Relaxed surfaces of NaSbSe2 (Fd-3m)

Miller indices refer to the conventional cell with roughly a = 11.8 Å. A slab's termination, or an adsorbate's site, needn't be the most stable one. Unless it was free, the lattice is the bulk crystal's, which may come from another functional.

A (100) slab (8 Na, 8 Sb and 16 Se atoms), relaxed in r2SCAN+rVV10:
32
Lattice="8.2984 0 0 0 8.2984 0 0 0 23.7115" pbc="T T F"
Se 6.224 1.936 7.402
Na 4.204 4.149 7.395
Na 8.244 4.149 7.395
Se 6.224 6.362 7.402
Sb 4.289 0 7.529
Sb 8.159 0 7.529
Se 2.075 2.117 7.531
Se 2.075 6.181 7.531
Se 4.183 0 10.135
Se 8.265 0 10.135
Sb 2.075 2.215 10.152
Sb 2.075 6.083 10.152
Na 6.224 2.121 10.332
Se 0.104 4.149 10.3
Se 4.045 4.149 10.3
Na 6.224 6.177 10.332
Na 0.047 0 13.38
Na 4.102 0 13.38
Se 2.075 2.179 13.412
Se 2.075 6.12 13.412
Se 6.224 2.041 13.576
Sb 0.141 4.149 13.56
Sb 4.009 4.149 13.56
Se 6.224 6.257 13.576
Sb 6.224 1.935 16.182
Se 0.042 4.149 16.18
Se 4.107 4.149 16.18
Sb 6.224 6.363 16.182
Se 4.287 0 16.31
Se 8.16 0 16.31
Na 2.075 2.02 16.317
Na 2.075 6.278 16.317

A (210) slab (16 Na, 16 Sb and 32 Se atoms), relaxed in r2SCAN+rVV10:
64
Lattice="11.7357 0 0 -5.8678 13.1209 0 0 0 24.1251" pbc="T T F"
Se 5.783 10.445 7.38
Se 8.89 4.027 7.548
Na 0.054 4.079 7.48
Se 3.042 3.871 7.56
Se -0.338 10.382 7.614
Sb 5.791 3.873 7.709
Na -3.175 10.496 7.694
Sb 3.288 10.62 7.653
Se 5.92 6.292 8.591
Se 2.996 13.013 8.625
Na 2.965 6.548 8.735
Sb -0.241 12.848 8.727
Na -5.825 13.031 8.684
Se 2.986 0.075 8.773
Sb 8.744 6.24 8.781
Se -0.007 6.636 8.911
Sb 2.864 2.614 9.916
Se 2.996 9.306 9.939
Se 0.183 2.615 9.961
Se 5.96 2.614 9.962
Na 8.919 2.579 10.039
Sb -0.203 9.188 9.989
Na 5.907 9.182 10.004
Se -2.894 9.204 10.358
Se 0 11.975 11.186
Sb 0.193 5.329 11.343
Se 2.817 5.291 11.349
Se 8.731 5.342 11.278
Sb 3.053 11.868 11.347
Na 5.79 5.195 11.365
Na -2.946 11.865 11.413
Se 5.801 11.918 11.405
Se -0.067 7.763 12.72
Na 2.922 7.816 12.712
Sb 0.193 1.232 12.782
Se 8.731 1.219 12.847
Se 2.817 1.269 12.777
Na 5.79 1.365 12.76
Sb -2.815 7.813 12.778
Se 5.868 7.707 12.939
Se 2.974 10.478 13.767
Na 8.919 3.981 14.087
Na 0.039 10.5 14.121
Sb 5.665 10.493 14.136
Se 0.183 3.946 14.164
Sb 2.864 3.947 14.209
Se 5.96 3.946 14.163
Se -2.872 10.375 14.186
Se 5.861 13.045 15.214
Sb 8.744 0.32 15.344
Na 2.965 0.012 15.39
Se 2.986 6.486 15.352
Na 0.043 6.65 15.441
Sb 5.627 6.833 15.398
Se 5.92 0.269 15.534
Se -2.872 6.669 15.5
Sb 5.791 2.687 16.416
Na 2.692 9.186 16.431
Sb -2.58 9.061 16.472
Se 5.53 9.299 16.511
Na 0.054 2.481 16.645
Se 8.89 2.534 16.577
Se 3.042 2.69 16.565
Se -0.085 9.236 16.745
